Relaxed point defects in HfTa5C5 (C2/m)

Each is one defect in a periodic cell, named by the atoms that it adds and removes. Nearby atoms may have rearranged, and its site needn't be the most stable one. Unless it was free, the lattice is the bulk crystal's, which may come from another functional.

Sr in place of one Hf atom (C30Hf5SrTa30), relaxed in r2SCAN:
66
Lattice="-2.9816 6.7561 -5.9516 -5.9633 0 -11.9032 -9.9573 0 0.0084" pbc="T T T"
C -12.927 4.502 -15.836
Ta -14.921 4.501 -14.868
Ta -7.003 2.264 -13.88
C -16.915 4.51 -13.901
Ta -11.983 4.506 -13.87
Ta -13.892 2.264 -12.871
C -8.903 2.258 -12.897
C -13.882 4.51 -12.893
Ta -8.918 4.505 -12.865
Sr -15.917 0.002 -11.893
C -10.938 0.002 -11.898
Hf -10.938 2.259 -11.898
C -15.917 2.358 -11.893
Hf -15.917 4.538 -11.894
C -10.938 4.507 -11.898
Ta -12.945 0.002 -10.931
C -12.974 2.258 -10.899
Ta -7.984 2.264 -10.924
Ta -12.958 4.505 -10.93
C -7.995 4.51 -10.902
C -8.102 0.002 -10.843
Ta -9.957 0.002 -9.899
Ta -14.874 2.264 -9.916
C -9.946 2.258 -9.884
Ta -9.893 4.506 -9.925
C -4.961 4.51 -9.894
C -4.908 0.002 -9.794
Ta -6.976 0.002 -8.907
Ta -11.939 2.259 -8.916
Ta -6.956 4.501 -8.927
C -8.957 0.002 -7.955
C -8.949 4.502 -7.959
Ta -4.013 0.002 -7.898
C -13.934 2.251 -7.95
Ta -9.002 2.254 -7.919
Ta -4.021 4.497 -7.928
Ta -10.909 0.002 -6.924
C -5.922 0.002 -6.937
C -10.9 2.25 -6.941
Ta -5.936 2.256 -6.914
Ta -10.91 4.496 -6.92
C -5.921 4.502 -6.945
C -12.935 0.002 -5.942
Hf -7.956 0.002 -5.946
Hf -12.935 2.223 -5.942
C -7.957 2.253 -5.946
C -12.935 4.402 -5.942
Hf -7.957 4.502 -5.946
C -9.99 0.002 -4.955
Ta -5.004 0.002 -4.968
Ta -9.976 2.255 -4.978
C -5.013 2.25 -4.951
Ta -5.003 4.496 -4.972
C -9.992 4.502 -4.947
Ta -11.899 0.002 -3.994
Ta -6.911 2.254 -3.973
Ta -11.892 4.496 -3.964
C -6.956 0.002 -3.937
C -1.979 2.25 -3.943
Ta -8.936 0.002 -2.984
Ta -3.974 2.259 -2.976
C -11.004 0.002 -2.098
Ta -5.956 0.002 -1.993
C -5.967 2.258 -2.008
C -7.811 0.002 -1.048
Ta -2.968 0.002 -0.961

Sr in place of one Ta atom (C30Hf6SrTa29), relaxed in r2SCAN:
66
Lattice="-2.9816 6.7561 -5.9516 -5.9633 0 -11.9032 -9.9573 0 0.0084" pbc="T T T"
C -12.927 4.512 -15.848
Ta -14.918 4.495 -14.871
Ta -6.984 2.262 -13.889
C -16.909 4.512 -13.895
Ta -12.069 4.543 -13.843
Ta -13.9 2.245 -12.887
C -8.907 2.276 -12.925
C -13.906 4.497 -12.874
Ta -8.876 4.536 -12.791
C -5.962 2.24 -11.892
Hf -10.944 2.277 -11.918
C -10.936 4.52 -11.908
Hf -5.954 4.483 -11.882
C -8.081 0.002 -11.068
Ta -12.884 0.003 -10.973
Ta -8.022 2.225 -11.009
C -12.948 2.263 -10.918
Ta -12.955 4.515 -10.905
C -7.99 4.484 -10.875
Ta -9.942 0.002 -9.96
C -14.745 0.002 -9.939
Ta -14.786 2.218 -9.948
C -9.945 2.248 -9.896
Ta -9.913 4.498 -9.911
C -4.959 4.478 -9.886
Sr -6.958 0.003 -8.924
Ta -11.937 2.265 -8.92
Ta -6.958 4.42 -8.924
C -8.957 4.478 -7.962
C -9.128 0.002 -7.9
Ta -3.974 0.002 -7.887
C -13.928 2.249 -7.943
Ta -9.088 2.218 -7.891
Ta -4.003 4.498 -7.937
C -5.926 4.484 -6.973
Ta -10.989 0.003 -6.867
C -10.925 2.263 -6.922
Ta -10.919 4.515 -6.935
C -5.835 0.002 -6.78
Ta -5.894 2.225 -6.839
C -7.954 2.24 -5.956
Hf -7.962 4.483 -5.966
Hf -7.965 0.002 -5.905
C -2.997 0.002 -5.898
Hf -2.972 2.277 -5.93
C -2.98 4.52 -5.94
Ta -5.04 4.536 -5.057
Ta -9.973 2.245 -4.953
C -9.967 4.497 -4.966
C -10.005 0.002 -4.929
Ta -4.951 0.002 -4.87
C -5.009 2.276 -4.923
Ta -11.896 0.002 -3.951
Ta -6.932 2.262 -3.959
Ta -11.804 4.543 -3.997
C -6.958 0.002 -3.925
C -1.977 2.283 -3.935
Ta -8.955 0.002 -2.968
Ta -3.976 2.34 -2.972
C -10.952 0.002 -2.011
Ta -6.014 0.002 -1.985
C -5.975 2.283 -2.01
Ta -3.002 0.002 -1.074
C -7.905 0.002 -1.008
Hf -9.945 0.002 -0.032
C -4.956 0.002 -0.046

Sr in place of one C atom (C29Hf6SrTa30), relaxed in r2SCAN:
66
Lattice="-2.9816 6.7561 -5.9516 -5.9633 0 -11.9032 -9.9573 0 0.0084" pbc="T T T"
C -12.944 4.509 -15.844
Ta -7.94 4.526 -15.848
Ta -14.897 4.415 -14.881
Ta -11.972 4.49 -13.869
C -7.001 4.548 -13.9
C -8.94 2.181 -12.889
Ta -13.932 2.264 -12.857
Ta -9.016 4.227 -12.862
C -13.875 4.483 -12.875
Hf -10.99 2.235 -11.889
C -5.988 2.251 -11.892
C -10.959 4.492 -11.897
Hf -5.989 4.515 -11.906
Ta -12.964 0 -11.008
C -8.064 0 -10.949
C -13.007 2.265 -10.911
Ta -7.994 2.265 -10.897
Ta -12.982 4.489 -10.917
C -8.032 4.533 -10.931
Ta -10.007 0 -9.912
C -9.963 2.247 -9.893
Ta -4.959 2.23 -9.896
Ta -9.926 4.502 -9.933
C -4.98 4.5 -9.89
C -4.977 0 -9.804
Ta -7.165 0 -9.113
Ta -6.998 4.511 -8.953
Ta -11.916 2.341 -8.93
Ta -13.141 0 -8.302
C -8.974 0 -7.968
C -4.019 2.208 -7.948
Ta -8.99 2.266 -7.918
C -8.992 4.504 -7.94
Ta -4.016 4.517 -7.927
Sr -5.252 0 -7.161
Ta -10.841 0 -6.894
C -10.894 2.273 -6.923
Ta -6.035 2.529 -6.911
Ta -10.95 4.492 -6.906
C -5.958 4.575 -6.938
C -12.945 0 -5.975
Hf -3.007 2.241 -5.954
Hf -8.041 0 -5.894
C -7.977 2.264 -5.946
Hf -8.008 4.521 -5.937
C -3.007 4.505 -5.941
C -5.05 2.223 -4.98
Ta -10 2.267 -4.966
C -10.025 4.491 -4.959
C -9.966 0 -4.918
Ta -5.012 4.491 -4.945
Ta -4.855 0 -4.463
Ta -11.879 0 -3.971
Ta -6.944 2.254 -3.982
C -6.983 0 -3.918
C -1.998 2.256 -3.938
Ta -4.016 2.245 -3.002
Ta -8.981 0 -2.944
C -1.017 0 -2.006
Ta -1.034 2.239 -1.975
C -6.01 2.252 -1.988
Ta -6.066 0 -1.939
C -7.993 0 -1.009
Ta -2.987 0 -0.968
C -5.012 0 0.001
Hf -0.017 0 -0.015
